Relaxed structures from a DFT study of these cases:
- W on In's site with added H near the interface of amorphous HfO2 on amorphous In3GaZn2O8
- W on In's site near the interface of amorphous HfO2 on amorphous In3GaZn2O8

They can include metastable forms and reference structures, such as a clean host or a free molecule. Learned potentials proposed many of the starting structures, and made any amorphous part.

A periodic cell (Ga10Hf40In29O160WZn20, charge +1, net moment 2 μB), relaxed in HSE06:
260
Lattice="11 0 0 0 11 0 0 0 26.6804" pbc="T T T"
O 4.344 5.8 0.326
In 1.708 9.239 0.256
O 5.037 0.074 0.531
Ga 0.823 4.087 0.741
O 3.482 8.315 0.703
In 9.682 1.774 0.913
O 10.486 5.387 0.938
Zn 5.081 1.924 1.12
O 0.419 7.77 1.116
O 7.058 5.331 1.43
Zn 6.908 7.416 1.417
O 7.42 9.7 1.465
O 8.861 7.374 1.595
In 9.597 9.419 1.796
In 1.939 0.946 1.874
O 0.593 2.568 1.878
In 4.856 9.563 1.95
O 0.688 10.231 1.876
O 1.921 5.07 1.977
In 3.635 6.571 2.079
Zn 7.21 0.454 2.287
O 3.567 2.179 2.44
Zn 5.933 4.184 2.433
In 8.9 5.278 2.391
Ga 0.72 6.47 2.427
O 9.219 0.449 2.487
O 6.472 2.343 2.526
O 5.364 7.671 2.739
O 3.109 10.437 2.921
O 9.219 3.265 2.97
Zn 3.061 3.861 3.255
O 2.107 7.391 3.27
O 4.608 5.098 3.438
O 5.765 10.753 3.56
O 10.486 5.987 3.699
In 1.51 9.29 3.684
Zn 4.186 0.872 3.864
O 10.235 9.139 3.893
Zn 7.73 2.479 4.023
In 0.091 3.347 3.951
O 0.637 1.303 4.341
O 7.866 5.66 4.287
In 9.908 0.151 4.53
In 5.658 6.681 4.642
In 9.202 7.44 4.661
O 1.886 4.013 4.751
O 7.229 8.123 4.916
O 7.99 0.743 5.006
In 6.604 9.984 5.34
O 3.448 1.341 5.537
O 3.73 6.916 5.691
O 1.816 9.376 5.748
O 7.135 3.165 5.794
O 10.225 3.613 5.92
Ga 7.813 4.856 5.944
In 1.496 1.121 6.262
In 2.564 5.236 6.255
O 6.169 5.627 6.392
O 4.706 9.713 6.378
Ga 3.288 8.492 6.514
O 10.621 0.069 6.579
O 9.901 7.913 6.557
Ga 4.213 0.413 6.94
In 7.618 1.432 7.027
Zn 5.444 3.549 6.953
Zn 0.293 9.181 6.971
O 7.446 10.366 7.236
O 5.546 1.573 7.413
O 8.922 5.275 7.35
O 3.797 4.285 7.557
O 0.914 5.299 7.58
W 10.559 3.869 7.659
O 2.675 0.344 7.949
O 0.846 2.417 7.934
Ga 9.142 7.025 7.928
O 9.154 2.361 8.068
Zn 6.192 6.14 8.208
O 2.733 8.091 8.238
In 10.21 0.469 8.61
O 7.529 7.499 8.728
O 6.319 4.133 8.794
O 0.449 9.731 8.888
Zn 1.443 6.707 9.01
In 6.996 9.589 9.077
O 10.404 7.002 9.275
Zn 5.433 1.29 9.441
Zn 2.13 1.922 9.375
In 2.592 9.768 9.539
O 10.059 4.256 9.566
In 4.286 4.448 9.61
O 5.01 10.373 9.572
O 7.328 1.313 9.653
In 7.993 3.397 9.743
O 8.993 10.019 9.758
O 3.999 2.429 9.902
O 5.23 6.426 9.884
O 2.627 5.647 10.247
Ga 10.487 8.778 10.285
O 10.403 1.192 10.514
O 2.294 0.431 10.747
O 1.29 8.004 10.737
Ga 9.801 5.91 10.75
In 6.987 7.021 11.027
O 8.037 5.238 11.104
O 6.627 9.038 11.149
In 8.48 0.592 11.245
O 1.632 2.95 11.153
In 3.73 7.164 11.188
O 9.145 7.642 11.317
O 3.548 9.143 11.528
In 10.621 2.981 11.646
Ga 5.153 10.1 11.552
O 8.53 2.725 11.728
Zn 0.743 0.35 11.852
In 3.563 1.889 11.929
O 4.038 4.059 12.083
In 2.016 4.757 12.1
O 10.837 5.156 12.095
O 10.773 9.668 12.091
O 5.44 0.87 12.19
O 5.398 6.732 12.561
In 1.295 8.309 12.804
Zn 8.04 4.201 12.902
O 8.035 10.694 13.008
O 2.585 6.569 13.146
In 9.092 8.791 13.078
O 10.816 1.473 13.165
Ga 4.957 5.077 13.276
O 2.619 0.992 13.558
O 5.196 9.847 13.654
O 6.383 4.078 13.779
O 10.669 7.443 13.822
O 1.198 3.896 13.91
Zn 5.862 8.04 13.997
O 7.719 7.703 14.07
Hf 6.356 0.408 14.22
Zn 3.371 10.352 14.341
O 9.198 4.554 14.4
Hf 10.958 5.55 14.37
O 2.232 8.749 14.638
Zn 9.793 0.711 14.734
Hf 1.195 1.996 14.703
O 4.309 5.287 15.005
O 5.205 1.918 15.084
O 8.072 0.422 15.389
Hf 3.124 6.988 15.354
O 0.507 10.942 15.388
Zn 8.283 6.721 15.576
O 10.45 2.426 15.665
O 4.883 7.972 15.676
Hf 5.824 3.889 15.77
O 1.474 5.887 15.796
O 2.468 2.385 16.223
O 10.001 5.936 16.228
O 5.852 10.758 16.173
O 3.115 10.714 16.287
O 7.484 2.792 16.367
Hf 9.251 3.849 16.439
O 6.955 5.441 16.377
Hf 1.373 9.727 16.697
Hf 4.343 1.208 16.848
O 7.642 7.941 17.053
O 2.46 7.818 17.23
Hf 5.811 8.933 17.206
Hf 7.788 0.915 17.32
O 4.677 3.384 17.334
O 10.79 8.284 17.374
O 0.14 4.118 17.588
Hf 0.644 6.408 17.633
O 9.475 10.692 17.666
Hf 2.018 3.321 17.909
O 9.246 2.091 18.229
O 8.639 4.663 18.207
O 5.947 1.268 18.318
Hf 7.083 6.023 18.347
Hf 9.043 8.813 18.344
O 5.314 7.394 18.432
O 4.499 9.9 18.524
O 7.222 10.028 18.514
O 1.291 10.675 18.475
O 3.365 1.892 18.671
O 2.185 5.19 18.695
O 0.9 2.142 19.116
Hf 10.489 0.576 19.228
O 5.984 4.81 19.322
Hf 5.246 2.998 19.448
Hf 10.057 3.691 19.431
Hf 3.649 8.16 19.432
O 10.698 5.897 19.493
O 8.35 7.195 19.49
O 1.537 7.741 19.755
O 10.027 9.496 19.992
Hf 5.898 10.707 20.03
Hf 2.502 0.692 20.094
O 6.834 2.444 20.503
Hf 1.543 5.796 20.631
O 4.521 1.047 20.72
O 9.834 1.958 20.691
O 8.721 4.516 20.724
O 3.643 6.553 20.655
O 2.726 9.738 20.756
O 5.069 9.032 20.906
O 0.639 0.202 20.996
O 0.493 4.008 21.019
Hf 9.312 6.356 21.135
O 4.313 3.696 21.152
Hf 0.719 9.088 21.191
O 7.324 10.641 21.377
O 2.306 1.941 21.714
O 0.121 6.993 21.871
Hf 7.493 3.496 21.988
Hf 0.32 2.162 22.071
O 8.052 7.618 22.091
Hf 4.404 5.501 22.239
O 6.422 5.217 22.39
O 2.264 5.644 22.531
Hf 3.906 9.158 22.612
Hf 4.162 2.163 22.652
Hf 8.221 9.529 22.657
O 1.972 8.571 22.826
O 10.237 9.408 22.786
O 4.217 0.056 23.118
O 8.877 5.379 23.069
O 6.203 2.365 23.25
O 8.907 2.626 23.261
O 4.805 7.386 23.268
O 4.048 4.059 23.64
O 0.607 0.691 23.706
O 0.434 3.265 23.805
Hf 7.28 6.593 23.796
Hf 1.356 6.871 23.823
O 8.633 10.916 24.24
O 7.3 8.651 24.258
Hf 9.723 4.229 24.543
O 3.22 1.843 24.561
Hf 7.551 1.71 24.657
Hf 10.53 10.253 24.671
O 3.769 9.224 24.838
O 6.154 0.202 24.939
O 10.949 5.915 24.924
O 5.77 5.823 25.001
O 2.825 6.325 25.038
Hf 1.183 1.922 25.237
O 0.595 8.512 25.233
Hf 4.144 0.139 25.264
O 8.037 3.52 25.458
O 8.428 6.251 25.48
Hf 3.858 4.36 25.607
Hf 4.507 7.414 25.582
Hf 7.319 9.903 26.063
O 10.867 0.58 26.17
O 10.595 3.132 26.195
O 9.315 9.16 26.218
O 2.165 3.533 26.276
Zn 6.783 4.707 26.303
O 5.277 3.225 26.416
Hf 10.033 7.115 26.373
O 2.384 0.297 26.484
O 6.059 8.325 26.546
O 7.97 0.977 26.615

A periodic cell (Ga10HHf40In29O160WZn20), relaxed in r2SCAN:
261
Lattice="11 0 0 0 11 0 0 0 26.6804" pbc="T T T"
O 4.357 5.758 0.321
In 1.712 9.236 0.261
O 5.052 0.033 0.495
Ga 0.823 4.097 0.717
O 3.485 8.285 0.707
In 9.635 1.826 0.948
O 10.463 5.377 0.893
Zn 5.081 1.895 1.076
O 0.409 7.764 1.124
O 7.016 5.319 1.418
Zn 6.902 7.407 1.413
O 7.388 9.68 1.468
O 8.849 7.356 1.586
In 9.596 9.402 1.792
In 1.908 0.958 1.895
O 0.585 2.603 1.882
O 1.94 5.097 1.91
O 0.682 10.229 1.875
In 4.859 9.549 1.959
In 3.657 6.55 2.094
Zn 7.203 0.435 2.287
O 3.576 2.178 2.403
Zn 5.923 4.152 2.449
In 8.879 5.263 2.353
Ga 0.74 6.464 2.432
O 9.207 0.419 2.478
O 6.452 2.313 2.476
O 5.39 7.65 2.74
O 9.159 3.212 2.857
O 3.109 10.442 2.923
Zn 3.049 3.848 3.209
O 2.115 7.373 3.307
O 4.61 5.069 3.459
O 5.752 10.758 3.553
O 10.5 5.909 3.674
In 1.511 9.287 3.701
Zn 4.189 0.89 3.857
O 10.251 9.109 3.897
Zn 7.695 2.456 3.987
In 0.028 3.395 3.956
O 0.609 1.334 4.338
O 7.884 5.623 4.278
In 9.889 0.138 4.522
O 1.85 4.155 4.641
In 5.743 6.635 4.654
In 9.225 7.401 4.657
O 7.27 8.122 4.914
O 7.964 0.737 4.985
In 6.599 9.976 5.335
O 3.418 1.376 5.515
O 7.041 3.135 5.729
O 3.82 6.968 5.683
O 9.855 3.692 5.777
O 1.821 9.441 5.782
Ga 7.964 4.727 5.923
In 2.573 5.312 6.187
In 1.467 1.05 6.26
H 0.842 3.394 6.423
O 6.29 5.578 6.406
O 4.71 9.758 6.406
Ga 3.311 8.519 6.517
O 10.572 0.042 6.583
O 9.962 7.818 6.566
Ga 4.199 0.467 6.928
Zn 5.426 3.618 6.902
In 7.572 1.444 7.008
Zn 0.283 9.158 6.991
O 7.46 10.363 7.235
O 5.511 1.624 7.431
W 10.624 3.788 7.518
O 3.741 4.298 7.529
O 8.955 5.181 7.465
O 0.782 5.234 7.638
O 2.665 0.389 7.962
O 9.108 2.446 8.005
Ga 9.169 6.966 7.95
O 0.632 2.252 8.171
Zn 6.217 6.13 8.203
O 2.731 8.081 8.234
In 10.163 0.47 8.617
O 7.561 7.477 8.744
O 6.293 4.127 8.796
O 0.447 9.735 8.892
Zn 1.454 6.742 9.05
In 6.976 9.575 9.067
O 10.447 6.999 9.29
Zn 5.433 1.297 9.439
Zn 2.122 1.894 9.419
O 7.335 1.3 9.598
In 4.281 4.449 9.595
In 2.597 9.769 9.553
O 4.97 10.374 9.6
In 8.012 3.427 9.722
O 10.118 4.203 9.669
O 8.976 9.989 9.768
O 3.987 2.419 9.907
O 5.238 6.451 9.87
O 2.612 5.64 10.244
Ga 10.482 8.781 10.294
O 10.359 1.145 10.542
O 1.329 8.025 10.739
O 2.293 0.418 10.785
Ga 9.835 5.875 10.751
In 7.015 7.028 11.035
O 8.047 5.231 11.121
O 1.65 2.933 11.199
In 3.737 7.175 11.182
O 6.634 9.056 11.164
In 8.422 0.579 11.25
O 9.176 7.626 11.334
In 10.596 2.993 11.551
O 3.538 9.152 11.616
Ga 5.149 10.105 11.576
O 8.484 2.704 11.737
Zn 0.727 0.363 11.867
In 3.576 1.895 11.951
O 4.054 4.072 12.082
In 2.018 4.761 12.124
O 10.785 9.673 12.102
O 5.476 0.88 12.202
O 10.855 5.181 12.154
O 5.408 6.744 12.565
In 1.336 8.347 12.818
Zn 8.061 4.192 12.905
O 8.047 10.687 13.044
In 9.117 8.785 13.105
O 10.816 1.512 13.16
O 2.594 6.582 13.18
Ga 4.981 5.084 13.275
O 2.631 0.993 13.591
O 5.21 9.85 13.675
O 6.402 4.082 13.792
O 10.703 7.474 13.867
O 1.235 3.924 13.971
Zn 5.873 8.042 14.001
O 7.721 7.663 14.053
Hf 6.365 0.417 14.233
Zn 3.386 10.354 14.347
O 9.197 4.574 14.415
Hf 10.97 5.571 14.39
Zn 9.784 0.714 14.688
Hf 1.188 2.022 14.696
O 2.244 8.757 14.689
O 4.312 5.283 15.007
O 5.197 1.927 15.088
O 8.083 0.429 15.402
Hf 3.143 6.982 15.366
O 0.488 10.931 15.373
Zn 8.288 6.704 15.571
O 10.44 2.415 15.675
O 4.899 7.973 15.679
Hf 5.821 3.89 15.775
O 1.486 5.91 15.835
O 2.465 2.378 16.231
O 5.855 10.76 16.178
O 10 5.945 16.256
O 3.115 10.716 16.293
O 7.483 2.798 16.373
Hf 9.257 3.852 16.438
O 6.942 5.452 16.38
Hf 1.364 9.733 16.676
Hf 4.339 1.203 16.851
O 7.649 7.949 17.035
Hf 5.82 8.938 17.209
Hf 7.794 0.917 17.328
O 4.661 3.406 17.345
O 2.513 7.823 17.288
O 10.807 8.289 17.369
O 0.143 4.113 17.592
Hf 0.653 6.418 17.666
O 9.489 10.688 17.657
Hf 2.025 3.319 17.915
O 9.243 2.085 18.241
O 8.626 4.65 18.212
O 5.947 1.275 18.313
Hf 7.077 6.023 18.348
Hf 9.048 8.809 18.331
O 5.314 7.391 18.43
O 4.497 9.908 18.52
O 7.232 10.029 18.519
O 1.293 10.671 18.47
O 3.364 1.879 18.672
O 2.194 5.187 18.715
O 0.897 2.135 19.119
Hf 10.489 0.566 19.23
O 5.979 4.82 19.344
Hf 5.24 3.001 19.443
Hf 10.054 3.683 19.434
Hf 3.605 8.153 19.368
O 10.683 5.877 19.498
O 8.349 7.193 19.481
O 1.49 7.721 19.732
O 10.014 9.486 19.994
Hf 5.908 10.709 20.038
Hf 2.506 0.674 20.09
O 6.836 2.445 20.493
Hf 1.532 5.783 20.643
O 4.524 1.048 20.72
O 9.827 1.945 20.699
O 8.719 4.508 20.726
O 3.627 6.586 20.654
O 2.725 9.707 20.727
O 5.095 9.046 20.906
O 0.64 0.183 21
O 0.493 3.996 21.027
O 4.282 3.697 21.13
Hf 9.299 6.354 21.139
Hf 0.708 9.075 21.192
O 7.348 10.677 21.375
O 2.299 1.929 21.707
O 0.108 6.983 21.876
Hf 7.493 3.488 21.988
Hf 0.315 2.145 22.079
O 8.033 7.623 22.075
Hf 4.403 5.499 22.215
O 6.416 5.208 22.371
O 2.262 5.64 22.534
Hf 4.152 2.156 22.645
Hf 3.914 9.136 22.587
Hf 8.219 9.536 22.651
O 1.969 8.564 22.816
O 10.234 9.401 22.789
O 4.2 0.038 23.096
O 8.865 5.381 23.071
O 6.191 2.363 23.237
O 8.908 2.617 23.261
O 4.816 7.37 23.262
O 4.039 4.059 23.62
O 0.601 0.678 23.709
O 0.442 3.261 23.799
Hf 7.261 6.6 23.793
Hf 1.352 6.87 23.829
O 7.282 8.662 24.245
O 8.625 10.927 24.237
O 3.212 1.837 24.539
Hf 9.726 4.215 24.533
Hf 7.532 1.71 24.666
Hf 10.511 10.251 24.688
O 3.759 9.203 24.836
O 6.139 0.195 24.905
O 10.938 5.907 24.908
O 5.761 5.796 24.984
O 2.811 6.312 25.044
Hf 4.13 0.124 25.245
Hf 1.173 1.902 25.25
O 0.581 8.5 25.233
O 8.039 3.525 25.463
O 8.404 6.279 25.477
Hf 3.864 4.327 25.592
Hf 4.5 7.39 25.584
Hf 7.287 9.903 26.065
O 10.846 0.575 26.185
O 10.595 3.123 26.177
O 9.288 9.157 26.213
O 5.298 3.156 26.332
O 2.17 3.511 26.266
Zn 6.764 4.695 26.299
Hf 10.025 7.109 26.36
O 2.379 0.304 26.474
O 6.062 8.291 26.525
O 7.939 0.975 26.618

A periodic cell (Ga10HHf40In29O160WZn20, charge +3, net moment 1 μB), relaxed in r2SCAN:
261
Lattice="11 0 0 0 11 0 0 0 26.6804" pbc="T T T"
O 4.358 5.762 0.347
In 1.695 9.252 0.259
O 5.04 0.067 0.54
Ga 0.821 4.104 0.713
O 3.448 8.292 0.739
In 9.669 1.802 0.93
O 10.451 5.432 0.915
Zn 5.063 1.929 1.088
O 0.311 7.801 1.187
O 7.045 5.386 1.418
Zn 6.928 7.482 1.537
O 7.427 9.668 1.469
In 9.62 9.397 1.815
In 1.918 0.964 1.915
O 0.585 2.615 1.889
O 0.7 10.244 1.881
O 1.911 5.086 1.95
In 4.836 9.569 1.964
In 3.612 6.568 2.088
Zn 7.199 0.481 2.171
O 8.767 7.435 2.271
O 3.573 2.176 2.43
Zn 5.895 4.216 2.39
In 8.867 5.231 2.398
Ga 0.673 6.441 2.444
O 9.205 0.432 2.477
O 6.434 2.372 2.499
O 5.329 7.686 2.788
O 9.17 3.205 2.936
O 3.114 10.45 2.98
Zn 3.053 3.844 3.217
O 2.05 7.325 3.372
O 4.581 5.097 3.465
O 5.793 10.781 3.537
O 10.535 5.761 3.737
In 1.507 9.279 3.686
Zn 4.23 0.902 3.871
In 0.065 3.418 3.927
Zn 7.665 2.457 3.997
O 10.31 9.191 3.964
O 0.653 1.319 4.287
O 7.811 5.628 4.309
In 9.891 0.204 4.497
In 9.143 7.454 4.496
In 5.696 6.669 4.644
O 1.906 3.984 4.746
O 7.972 0.758 5.012
O 7.206 8.101 5.078
In 6.616 10.01 5.328
O 3.495 1.403 5.55
O 3.787 7.054 5.687
O 7.136 3.155 5.78
O 1.825 9.529 5.781
O 10.225 3.574 5.932
Ga 7.81 4.841 5.956
In 2.465 5.497 5.971
In 1.534 0.945 6.158
O 6.097 5.544 6.428
O 4.736 9.802 6.43
O 9.94 7.824 6.451
Ga 3.31 8.613 6.534
O 10.588 0.111 6.58
Zn 5.459 3.599 6.942
Zn 0.222 9.172 6.918
Ga 4.236 0.495 6.992
In 7.622 1.463 7.036
O 7.486 10.393 7.246
O 3.622 4.283 7.426
O 8.917 5.228 7.378
O 5.545 1.668 7.461
H 3.037 3.511 7.493
O 0.838 5.303 7.49
W 10.64 3.897 7.656
O 0.913 2.575 7.885
Ga 9.148 7.03 7.865
O 2.649 0.417 7.957
O 9.177 2.433 8.064
Zn 6.203 6.192 8.206
O 2.745 8.111 8.224
In 10.121 0.418 8.604
O 7.553 7.511 8.694
O 6.273 4.155 8.791
O 0.431 9.717 8.841
Zn 1.461 6.786 9.037
In 6.957 9.591 9.059
O 10.424 7.011 9.223
Zn 2.062 1.891 9.42
Zn 5.444 1.313 9.505
O 10.133 4.282 9.507
In 2.591 9.785 9.539
O 7.347 1.324 9.616
O 4.959 10.401 9.553
In 8.002 3.419 9.724
O 3.958 2.447 9.836
In 4.363 4.465 9.76
O 8.97 10.01 9.775
O 5.245 6.466 9.878
O 2.632 5.653 10.189
Ga 10.48 8.786 10.273
O 10.428 1.22 10.471
Ga 9.819 5.938 10.72
O 1.296 8.016 10.716
O 2.277 0.437 10.754
O 8.057 5.237 11.047
O 1.637 2.963 11.141
In 7.013 7.044 11.066
O 6.601 9.059 11.12
In 3.728 7.194 11.19
In 8.489 0.606 11.254
O 9.159 7.651 11.302
O 3.515 9.176 11.553
Ga 5.136 10.117 11.567
O 8.53 2.739 11.71
In 10.628 2.985 11.704
Zn 0.742 0.348 11.87
In 3.553 1.898 11.928
O 4.07 4.094 12.027
O 5.446 0.904 12.135
In 2.007 4.786 12.082
O 10.836 5.173 12.064
O 10.774 9.677 12.067
O 5.401 6.756 12.553
In 1.32 8.344 12.806
Zn 8.048 4.219 12.889
O 8.02 10.686 13.002
O 2.598 6.579 13.115
In 9.111 8.802 13.1
O 10.786 1.444 13.164
Ga 4.969 5.101 13.276
O 2.598 0.978 13.544
O 5.199 9.864 13.63
O 6.389 4.08 13.751
O 10.685 7.457 13.817
O 1.174 3.881 13.875
O 7.715 7.631 13.991
Zn 5.874 8.061 14
Hf 6.364 0.417 14.236
Zn 3.379 10.359 14.346
O 9.21 4.542 14.377
Hf 10.959 5.562 14.377
Hf 1.188 1.988 14.717
O 2.253 8.744 14.651
Zn 9.793 0.682 14.753
O 4.305 5.281 14.995
O 5.19 1.92 15.059
O 8.08 0.37 15.396
Hf 3.142 6.993 15.374
O 0.515 10.931 15.371
Zn 8.274 6.713 15.554
O 10.44 2.408 15.664
O 4.905 7.978 15.665
Hf 5.829 3.878 15.758
O 1.48 5.889 15.789
O 2.474 2.394 16.207
O 9.992 5.933 16.222
O 5.841 10.75 16.152
O 7.489 2.767 16.334
O 3.112 10.716 16.281
Hf 9.245 3.846 16.434
O 6.969 5.425 16.363
Hf 1.373 9.718 16.698
Hf 4.351 1.196 16.845
O 7.659 7.942 17.019
O 2.501 7.813 17.247
Hf 5.829 8.932 17.207
Hf 7.807 0.904 17.328
O 4.692 3.39 17.331
O 10.811 8.27 17.359
O 0.143 4.11 17.576
Hf 0.65 6.395 17.64
O 9.508 10.678 17.651
Hf 2.023 3.311 17.909
O 9.246 2.079 18.232
O 8.632 4.639 18.211
O 5.96 1.261 18.301
Hf 7.082 6.013 18.343
Hf 9.059 8.798 18.329
O 5.324 7.38 18.415
O 4.51 9.902 18.517
O 7.245 10.023 18.507
O 1.308 10.657 18.475
O 3.373 1.874 18.66
O 2.201 5.181 18.689
O 0.9 2.128 19.11
Hf 10.497 0.558 19.232
Hf 5.256 2.987 19.435
Hf 10.062 3.676 19.431
O 5.999 4.806 19.35
Hf 3.642 8.15 19.398
O 10.699 5.876 19.488
O 8.354 7.181 19.477
O 1.528 7.722 19.732
O 10.036 9.471 19.988
Hf 5.926 10.705 20.036
Hf 2.524 0.666 20.087
O 6.851 2.409 20.483
Hf 1.555 5.774 20.62
O 3.656 6.559 20.645
O 4.537 1.034 20.718
O 9.835 1.94 20.697
O 8.744 4.503 20.747
O 2.743 9.708 20.742
O 5.105 9.031 20.902
O 0.653 0.18 21
O 0.514 3.985 21.017
O 4.319 3.676 21.138
Hf 9.317 6.355 21.134
Hf 0.728 9.068 21.183
O 7.356 10.656 21.386
O 2.321 1.919 21.708
O 0.137 6.976 21.868
Hf 7.503 3.453 21.974
Hf 0.339 2.135 22.062
O 8.044 7.614 22.086
Hf 4.44 5.48 22.204
O 6.451 5.185 22.39
O 2.295 5.608 22.515
Hf 4.17 2.147 22.65
Hf 3.938 9.136 22.597
Hf 8.222 9.521 22.666
O 1.994 8.561 22.824
O 10.239 9.394 22.795
O 4.229 0.035 23.118
O 8.903 5.395 23.102
O 6.213 2.337 23.251
O 8.919 2.597 23.268
O 4.825 7.359 23.27
O 4.073 4.053 23.628
O 0.63 0.654 23.719
O 0.463 3.231 23.801
Hf 7.291 6.583 23.8
Hf 1.416 6.847 23.784
O 7.285 8.639 24.271
O 8.635 10.9 24.283
Hf 9.747 4.173 24.505
O 3.233 1.837 24.561
Hf 7.537 1.702 24.685
Hf 10.533 10.246 24.674
O 10.995 5.879 24.872
O 3.779 9.197 24.861
O 6.158 0.178 24.951
O 5.798 5.808 25.012
O 2.844 6.298 25.049
O 0.602 8.472 25.239
Hf 4.149 0.12 25.262
Hf 1.204 1.895 25.252
O 8.063 3.519 25.472
O 8.45 6.322 25.529
Hf 3.876 4.332 25.595
Hf 4.527 7.386 25.593
Hf 7.317 9.861 26.069
O 10.854 0.57 26.186
O 10.614 3.141 26.194
O 2.184 3.516 26.284
Zn 6.806 4.71 26.309
Hf 10.14 7.081 26.253
O 9.312 9.089 26.264
O 5.325 3.193 26.371
O 2.386 0.303 26.492
O 6.059 8.291 26.599
O 7.935 0.973 26.667
